Relaxed structures: amorphous Al36Ge30Zr19La15 oxide

A learned potential made each cell by melting and quenching, and DFT then relaxed it at 0 K.

A cell of the glass, with its volume free (Al13Ge11La5O63Zr7), relaxed in r2SCAN+rVV10:
99
Lattice="10.958 0 0 0 10.958 0 0 0 10.958" pbc="T T T"
Al 10.752 10.205 0.009
La 1.764 5.594 0.186
O 4.536 0.364 0.328
O 9.01 10.122 0.299
La 7.143 6.612 0.527
O 4.442 5.137 0.63
La 3.9 8.743 0.721
O 2.212 3.23 0.93
Ge 6.194 1.1 1.081
O 0.55 9.499 1.417
O 10.352 2.674 1.481
O 5.178 2.497 1.588
O 2.886 6.741 1.831
O 6.627 10.511 1.778
Ge 8.331 9.971 1.921
Ge 1.017 2.726 2.12
O 5.445 7.444 2.223
O 7.448 2.114 2.294
Ge 4.442 5.932 2.306
O 7.94 8.312 2.366
Al 9.185 1.871 2.552
O 2.976 9.892 2.632
O 6.01 4.921 2.734
O 9.334 0.115 2.829
Ge 1.265 10.282 2.756
O 1.206 1.11 2.919
Al 6.179 3.161 3.051
O 1.365 3.913 3.389
Al 6.52 8.202 3.552
O 3.94 5.626 4
O 9.811 2.534 4.057
O 5.403 9.585 4.071
Al 3.687 9.865 4.229
O 4.878 3.011 4.27
O 0.819 9.721 4.385
O 7.309 3.681 4.591
O 6.427 6.895 4.709
O 7.662 9.349 4.751
Zr 2.399 4.715 4.944
O 3.214 0.364 5.02
Zr 5.771 5.114 5.04
O 3.163 8.455 5.133
Ge 8.945 3.541 5.218
Al 4.109 1.844 5.344
O 1.412 6.495 5.279
La 0.623 1.21 5.402
O 9.553 5.142 5.52
Al 1.383 8.316 5.457
O 2.47 2.733 5.623
O 5.807 0.872 5.702
Ge 6.266 10.116 5.651
O 10.651 8.01 6.088
Zr 9.067 9.196 6.167
O 4.093 4.784 6.43
O 9.965 10.91 6.502
O 9.432 2.55 6.571
Zr 10.919 5.98 6.716
Al 3.82 8.371 6.794
O 5.335 9.185 6.781
O 1.275 4.503 6.864
O 6.663 5.238 6.969
O 4.31 2.228 7.139
O 7.577 10.611 7.083
Al 8.72 1.127 7.344
O 2.08 8.832 7.25
Al 5.765 1.325 7.45
O 8.097 7.899 7.404
O 1.085 1.617 7.806
Zr 2.53 3.073 7.765
O 7.239 2.103 7.948
O 4.065 7.082 7.905
Ge 7.684 6.29 7.973
Zr 4.804 5.35 8.287
O 9.319 5.622 8.345
O 0.564 6.938 8.506
O 5.238 0.144 8.637
O 9.429 1.02 8.956
Ge 1.682 8.459 8.953
O 3.127 4.482 9.238
O 6.481 6.181 9.247
Ge 0.046 1.701 9.278
O 3.111 1.924 9.534
O 0.106 3.458 9.518
La 7.269 9.722 9.473
Ge 3.832 0.335 9.647
Al 7.169 2.77 9.601
O 5.547 3.484 9.562
O 2.781 9.911 9.631
Al 10.166 7.296 9.66
O 0.071 8.969 9.701
Al 9.731 4.544 9.831
O 8.54 7.739 10.021
O 2.481 7.522 10.198
O 8.193 3.981 10.282
O 7.062 1.281 10.549
O 0.607 0.735 10.601
O 5.938 8.46 10.682
O 10.384 5.906 10.776
Zr 4.088 3.228 10.936

A cell of the glass, with its volume free (Al13Ge11La5O63Zr7), relaxed in r2SCAN+rVV10:
99
Lattice="10.674 0 0 0 10.674 0 0 0 10.674" pbc="T T T"
Al 9.399 7.209 0.046
La 9.449 2.531 0.344
O 1.612 3.595 0.426
O 1.513 9.99 0.391
O 10.225 5.572 0.46
O 9.383 0.192 0.565
Ge 3.869 8.597 0.78
Al 2.709 0.642 0.866
O 7.912 6.937 1.065
O 5.079 7.364 1.082
O 4.733 3.258 1.176
O 6.836 9.642 1.341
O 4.168 10.276 1.292
Al 6.349 2.584 1.368
O 10.458 7.79 1.446
O 7.509 3.86 1.479
Al 1.079 8.873 1.745
O 2.604 7.964 1.788
Ge 6.584 7.92 1.91
Al 7.731 5.421 2.14
O 2.541 1.768 2.216
Ge 1.625 3.51 2.213
O 1.521 5.393 2.291
Al 10.619 6.2 2.266
O 10.651 2.888 2.516
Al 5.66 10.539 2.586
O 6.677 1.386 2.661
O 0.747 10.145 2.839
O 9.289 5.209 2.866
O 6.496 6.376 3.008
La 3.948 6 3.083
O 5.731 8.852 3.291
O 2.903 3.821 3.444
O 4.634 0.697 3.82
Ge 3.691 2.193 3.771
Al 9.723 3.729 3.766
O 0.092 6.901 3.949
Ge 10.174 10.297 3.98
O 9.044 8.896 4.174
O 5.131 3.243 4.35
O 9.262 1.035 4.374
O 8.112 3.568 4.489
O 2.458 7.094 4.574
Zr 6.713 1.904 4.831
O 0.315 4.268 4.88
O 2.539 1.793 5.105
Al 1.183 5.911 5.064
Ge 9.653 7.494 5.231
O 8.268 6.37 5.326
La 6.684 8.185 5.326
O 4.741 6.778 5.424
O 3.353 9.649 5.545
O 0.594 10.052 5.485
O 6.59 10.582 5.566
Al 8.09 4.68 5.876
Ge 3.383 7.884 5.887
Ge 2.028 0.329 5.966
O 2.261 5.017 6.255
O 0.21 6.754 6.372
O 5.388 2.049 6.602
O 7.885 2.093 6.588
La 4.544 4.364 6.748
O 9.129 8.535 6.724
La 9.302 0.337 6.803
Zr 4.97 0.104 6.924
Zr 0.928 3.681 6.892
O 9.511 4.395 6.914
O 0.797 1.622 6.981
O 6.782 4.515 6.967
O 5.225 8.719 7.159
O 2.427 7.71 7.408
O 2.936 0.408 7.538
Zr 0.013 7.97 8.047
O 2.537 3.166 8.2
Zr 6.888 2.384 8.339
O 0.504 9.894 8.341
O 4.621 6.41 8.371
O 6.049 0.39 8.569
Al 1.97 1.496 8.611
Ge 9.29 4.882 8.589
Al 5.394 7.968 8.727
O 8.603 0.903 8.873
O 5.232 3.452 8.932
O 0.325 4.396 8.878
O 9.168 6.586 8.937
Ge 2.966 6.867 8.945
O 8.246 3.737 9.336
O 1.206 6.958 9.492
O 6.761 8.571 9.527
O 0.56 1.4 9.736
O 3.776 8.412 9.688
O 9.599 8.793 9.828
Ge 10.641 10.391 10.034
O 3.149 1.422 10.05
Zr 3.715 3.417 10.148
O 2.931 5.418 10.063
Zr 7.485 10.356 10.115
Al 1.112 5.205 10.326
O 6.926 1.668 10.645

A cell of the glass, with its volume free (Al14Ge11La6O66Zr7), relaxed in r2SCAN+rVV10:
104
Lattice="10.9972 0 0 0 10.9972 0 0 0 10.9972" pbc="T T T"
O 8.58 2.843 0.026
O 2.636 10.261 0.06
Al 2.047 3.89 0.307
O 1.83 5.798 0.307
O 4.815 6.393 0.373
Al 10.204 1.968 0.453
O 2.997 2.084 0.468
O 0.331 3.425 0.468
O 0.415 0.596 0.613
O 4.991 9.004 0.557
O 9.62 6.415 0.846
Ge 2.023 0.773 1.192
O 6.475 1.138 1.152
O 6.933 4.8 1.267
O 7.223 7.84 1.339
Ge 9.002 8.072 1.269
Ge 3.447 9.267 1.28
Zr 6.515 10.155 1.267
Al 3.428 6.139 1.47
La 5.085 3.141 1.667
O 2.648 7.807 1.731
O 3.019 4.388 1.797
Al 6.201 6.383 1.76
O 8.449 9.92 1.929
O 9.543 1.688 2.114
O 10.458 8.144 2.347
La 0.399 5.483 2.414
O 3.123 10.633 2.381
Al 7.92 4.409 2.677
O 1.612 1.563 2.849
O 4.754 6.223 2.825
Ge 9.108 0.261 2.87
O 9.612 4.16 2.9
O 5.637 9.927 3.236
O 7.05 3.082 3.342
O 7.502 5.98 3.374
O 4.939 1.715 3.598
O 10.52 10.425 3.599
O 1.94 6.378 4.044
Al 10.259 8.591 4.048
O 7.84 0.438 4.101
Ge 0.65 0.782 4.086
Zr 3.961 0.016 4.331
Ge 6.576 1.731 4.348
Al 10.066 3.342 4.384
O 0.743 3.916 4.467
O 10.242 6.681 4.592
O 8.574 8.607 4.596
O 10.347 1.683 4.809
Zr 6.787 9.489 4.975
O 1.875 0.002 5.059
La 4.147 6.617 5.104
O 3.75 9.161 5.146
Zr 8.069 6.49 5.191
O 0.618 8.668 5.176
O 6.342 7.52 5.291
O 8.863 4.144 5.414
Ge 0.92 6.85 5.385
O 5.83 0.312 5.48
O 6.692 2.52 6.013
Ge 1.603 3.882 5.983
Al 2.133 9.254 5.984
O 3.78 1.183 6.182
O 3.084 4.715 6.211
O 2.214 7.474 6.544
O 0.541 5.454 6.621
O 6.826 5.149 6.711
O 1.378 2.431 6.903
Ge 8.009 3.796 6.947
Ge 5.368 1.582 6.95
O 7.021 9.55 6.976
O 8.946 7.094 7.11
Al 2.374 0.989 7.261
O 2.183 10.208 7.426
Al 10.163 5.951 7.684
O 4.567 2.885 7.912
Al 8.194 8.512 7.866
O 9.363 4.448 7.963
O 4.536 6.283 8.152
O 9.324 9.755 8.185
O 6.177 0.773 8.272
Zr 5.673 4.612 8.441
O 7.312 3.157 8.478
La 2.242 5.905 8.569
Al 6.236 10.023 8.628
O 2.975 0.932 8.944
O 4.571 9.523 8.87
O 10.936 6.439 9.136
O 6.888 8.295 9.054
Al 2.741 9.945 9.163
O 0.744 9.786 9.484
Al 3.768 2.365 9.593
O 2.829 7.984 9.618
O 2.894 3.913 9.714
O 6.632 5.74 9.666
Zr 5.075 7.574 9.678
Ge 10.07 10.264 9.65
O 9.432 0.844 10.088
Zr 7.195 1.606 10.147
O 5.411 2.771 10.298
La 8.714 4.945 10.314
O 6.951 10.549 10.253
O 9.536 8.887 10.761
La 0.781 7.922 10.902

A cell of the glass, with its volume free (Al12Ge11La6O63Zr7), relaxed in r2SCAN+rVV10:
99
Lattice="10.7625 0 0 0 10.7625 0 0 0 10.7625" pbc="T T T"
O 9.061 4.975 0.015
O 8.972 0.927 0.076
Ge 4.327 9.411 0.175
O 5.072 2.585 0.323
Al 5.322 4.314 0.315
O 2.826 8.577 0.517
O 7.759 7.073 0.55
Zr 2.97 1.768 0.704
O 1.117 1.15 1.049
La 10.494 10.096 0.992
La 6.83 0.882 1.348
O 2.26 3.799 1.261
Ge 7.908 5.295 1.361
O 10.64 7.699 1.462
La 10.448 2.974 1.637
O 5.258 9.696 1.623
O 6.149 5.07 1.657
O 8.251 3.632 2.04
Al 7.521 7.844 2.149
O 8.09 9.495 2.314
O 3.66 1.431 2.506
O 8.462 6.381 2.723
O 2.444 6.531 2.68
O 6.009 7.282 2.891
Ge 0.731 7.197 2.954
O 8.508 1.321 3.052
O 0.274 5.342 3.11
O 6.163 2.251 3.221
Zr 2.386 4.624 3.242
O 4.35 4.693 3.383
La 4.059 8.512 3.495
O 1.758 8.673 3.481
O 10.482 10.298 3.486
Ge 5.833 5.603 3.631
O 1.297 2.838 3.678
Al 7.75 2.935 3.717
Al 8.777 10.447 3.69
Ge 4.708 1.577 3.862
O 7.184 4.651 4.267
O 10.405 7.523 4.404
O 4.972 10.681 4.408
O 9.373 3.567 4.491
Zr 9.267 5.73 4.529
Al 0.939 9.727 4.588
O 2.168 0.257 4.731
Ge 1.39 1.763 5.028
O 4.129 2.393 5.247
O 5.34 6.482 5.189
O 8.188 9.968 5.249
O 2.537 4.819 5.429
O 10.555 1.345 5.712
O 7.752 2.02 5.674
O 8.056 6.93 5.717
Ge 9.383 2.616 5.973
O 3.974 8.808 5.978
O 10.476 5.34 6.127
Al 4.469 10.476 6.103
Al 3.424 3.543 6.311
Al 7.53 0.374 6.362
O 0.787 9.518 6.399
O 1.92 2.548 6.552
Ge 1.337 5.474 6.607
Ge 6.448 6.752 6.558
O 1.892 7.059 6.844
O 5.89 0.301 6.935
La 9.382 8.485 6.99
Al 3.448 7.716 7.218
O 3.314 0.322 7.31
O 6.851 5.258 7.478
O 6.864 8.328 7.483
O 9.718 3.199 7.604
O 4.515 3.794 7.625
O 8.638 0.116 7.715
O 4.767 6.675 7.707
Ge 1.851 10.18 7.668
O 1.715 4.533 8.054
Zr 0.884 2.472 8.437
Al 5.22 5.16 8.519
O 9.294 6.272 8.525
O 2.648 8.766 8.524
O 0.881 0.481 8.645
La 5.023 1.7 8.699
Zr 8.275 4.444 8.817
O 7.515 2.466 8.965
Al 8.23 0.878 9.235
Ge 6.803 8.963 9.166
O 2.686 2.592 9.516
O 8.498 8.731 9.545
O 6.692 10.701 9.65
O 6.47 4.731 9.798
O 5.29 8.392 9.847
O 0.186 8.754 9.764
Al 1.779 8.074 9.967
O 0.297 3.462 10.069
Zr 2.078 4.672 10.13
O 4.07 5.122 10.061
O 1.182 6.43 10.121
O 3.851 0.233 10.337
Zr 9.665 7.118 10.287

A cell of the glass, with its volume free (Al13Ge11La5O63Zr7), relaxed in r2SCAN+rVV10:
99
Lattice="10.9593 0 0 0 10.9593 0 0 0 10.9593" pbc="T T T"
Al 6.346 1.022 0.071
O 1.185 6.794 0.316
O 8.543 4.593 0.368
Ge 0.122 0.609 0.492
O 3.507 8.927 0.636
O 4.859 0.518 0.804
O 1.974 3.78 0.839
Zr 10.657 8.135 0.81
O 6.213 6.251 0.943
O 7.638 1.717 1.01
O 10.307 2.003 1.184
O 8.795 8.855 1.281
Ge 4.769 9.879 1.476
O 6.265 8.974 1.567
O 0.171 10.187 1.602
Ge 8.682 5.263 1.942
Zr 2.667 6.69 1.854
Al 8.855 2.016 2.192
O 10.021 6.428 2.214
O 3.891 5.016 2.416
O 2.934 1.78 2.692
Zr 2.327 3.688 2.734
O 0.879 8.013 2.704
O 8.974 3.707 2.864
O 3.937 7.582 3.004
O 7.567 6.034 3.053
Zr 5.531 6.147 3.127
O 1.562 5.575 3.179
O 4.606 10.322 3.206
Al 0.578 9.687 3.279
O 8.93 1.015 3.58
Ge 3.316 0.485 3.705
Al 0.209 6.546 3.658
La 7.914 8.735 3.682
O 2.081 10.226 3.914
O 0.548 3.171 3.991
Al 9.898 3.805 4.366
O 6 7.693 4.397
O 10.2 9.733 4.386
O 10.062 5.496 4.743
O 5.171 5.222 4.906
O 2.989 3.331 5.062
La 4.05 8.766 5.081
O 0.536 7.352 5.328
Zr 9.32 0.394 5.376
O 3.806 0.748 5.368
O 6.254 2.28 5.396
Al 1.342 2.718 5.49
O 7.721 10.235 5.505
O 0.737 1.04 5.648
O 9.101 2.86 5.596
O 8.33 7.391 5.741
Al 3.761 4.766 5.836
Al 9.901 6.817 5.934
Al 4.623 2.186 6.053
O 3.057 6.358 6.243
Ge 7.581 2.611 6.48
O 0.757 3.816 6.69
La 6.41 6.528 6.667
O 2.097 9.283 6.667
Ge 1.291 10.825 6.844
O 5.388 8.594 6.905
O 4.406 3.702 7.09
Zr 1.608 7.331 7.145
O 8.265 1.181 7.307
O 10.604 10.385 7.391
O 5.011 1.379 7.649
O 10.425 7.019 7.643
O 7.1 3.748 7.71
La 6.639 10.328 7.735
O 2.133 0.955 7.904
Ge 0.479 4.193 8.332
Al 5.459 3.357 8.6
O 1.549 5.577 8.586
O 9.766 4.724 8.671
O 7.58 6.621 8.661
Ge 3.673 0.958 8.754
Ge 9.251 6.436 8.928
O 8.535 9.172 8.858
O 2.687 7.819 8.961
Ge 10.054 9.976 9.043
O 4.204 10.32 9.113
O 5.294 5.041 9.157
O 0.627 2.965 9.507
O 3.573 2.484 9.62
O 6.319 2.286 9.787
Al 3.881 8.788 9.843
Al 2.199 6.437 9.939
O 5.449 7.886 9.874
O 9.942 0.491 10.034
La 8.675 2.813 9.964
O 0.245 9.08 9.984
O 6.879 10.439 10.274
Al 2.038 2.603 10.535
Ge 5.307 6.153 10.451
O 9.338 7.137 10.509
Zr 7.426 8.582 10.795
O 1.733 0.929 10.939
O 3.582 6.122 10.938

A cell of the glass, with its volume free (Al14Ge11La6O66Zr7), relaxed in r2SCAN+rVV10:
104
Lattice="10.977 0 0 0 10.977 0 0 0 10.977" pbc="T T T"
O 0.846 3.398 0.002
O 7.019 5.197 0.125
O 3.217 2.056 0.169
Al 10.519 2.243 0.226
Al 5.194 4.894 0.227
O 4.029 10.04 0.425
O 8.336 8.369 0.519
O 3.221 4.687 0.619
O 7.226 2.52 0.777
Ge 8.154 4.146 0.931
Al 2.029 5.964 0.954
O 2.953 7.476 1.033
O 5.486 7.833 1.472
O 1.745 0.608 1.649
O 9.279 5.309 1.813
Al 7.068 8.619 1.751
O 9.968 2.14 1.908
O 5.214 4.111 1.874
O 10.152 10.048 1.87
O 6.577 10.318 1.908
Al 4.815 10.627 1.881
Zr 3.474 2.754 1.972
O 1.023 6.002 2.344
La 10.254 7.576 2.361
Al 3.954 8.007 2.412
O 4.739 1.302 2.499
Ge 0.64 10.711 2.612
O 7.601 3.876 2.878
La 7.435 1.224 3.033
O 1.743 3.11 3.002
Ge 0.116 2.51 3.206
O 7.978 8.07 3.173
O 4.162 9.584 3.155
O 1.339 9.344 3.444
Al 9.045 4.72 3.493
Ge 5.827 4.229 3.551
O 3.562 6.909 3.738
O 0.256 0.894 3.955
O 10.443 3.857 4.076
O 4.017 4.017 4.084
O 6.126 5.842 4.3
La 1.674 5.267 4.396
O 6.094 2.943 4.738
O 8.929 5.922 4.717
O 0.237 7.411 4.684
O 8.905 1.533 4.821
O 6.461 0.534 5.049
Ge 4.718 6.703 5.032
Zr 7.673 7.539 5.128
Ge 0.964 8.901 5.171
O 5.669 8.126 5.421
La 4.572 10.392 5.391
Al 4.314 3.06 5.608
Al 10.321 0.763 5.699
O 3.361 1.489 5.704
O 8.303 9.27 5.835
O 10.947 10.092 5.928
O 2.51 8.93 6.082
Zr 7.477 1.862 6.315
O 0.457 1.925 6.385
O 2.648 3.786 6.408
O 0.421 5.3 6.353
O 3.944 5.969 6.374
O 8.348 3.663 6.539
Ge 2.08 2.139 6.82
Zr 9.43 5.271 6.815
O 8.132 6.831 7.018
O 9.109 0.655 7.133
O 5.351 2.741 7.079
Ge 8.403 10.043 7.376
Al 1.735 5.258 7.553
O 6.726 10.784 7.571
Al 2.89 8.504 7.776
O 6.158 5.296 8.037
O 1.579 7.103 7.962
O 3.973 10.263 7.991
Al 4.554 6.056 8.183
O 4.397 7.764 8.241
O 2.46 1.845 8.526
Ge 5.928 3.626 8.466
O 0.895 4.132 8.644
O 3.197 5.06 8.62
O 7.355 2.617 8.794
O 8.914 9.154 8.77
Ge 5.521 10.445 8.829
O 9.615 5.63 8.913
La 7.688 7.004 9.397
Al 1.056 7.577 9.599
O 2.451 8.746 9.556
O 6.092 9.056 9.749
Zr 2.594 3.508 9.822
O 5.463 0.898 9.864
O 4.979 3.59 9.946
Al 10.776 4.671 9.934
Ge 7.028 1.629 10.247
O 4.981 6.312 10.156
La 2.175 0.103 10.302
O 8.135 0.353 10.406
O 10.806 0.668 10.496
O 0.903 6.075 10.547
Zr 4.332 8.192 10.465
O 0.039 8.65 10.484
O 9.402 3.592 10.68
Zr 9.534 9.952 10.717
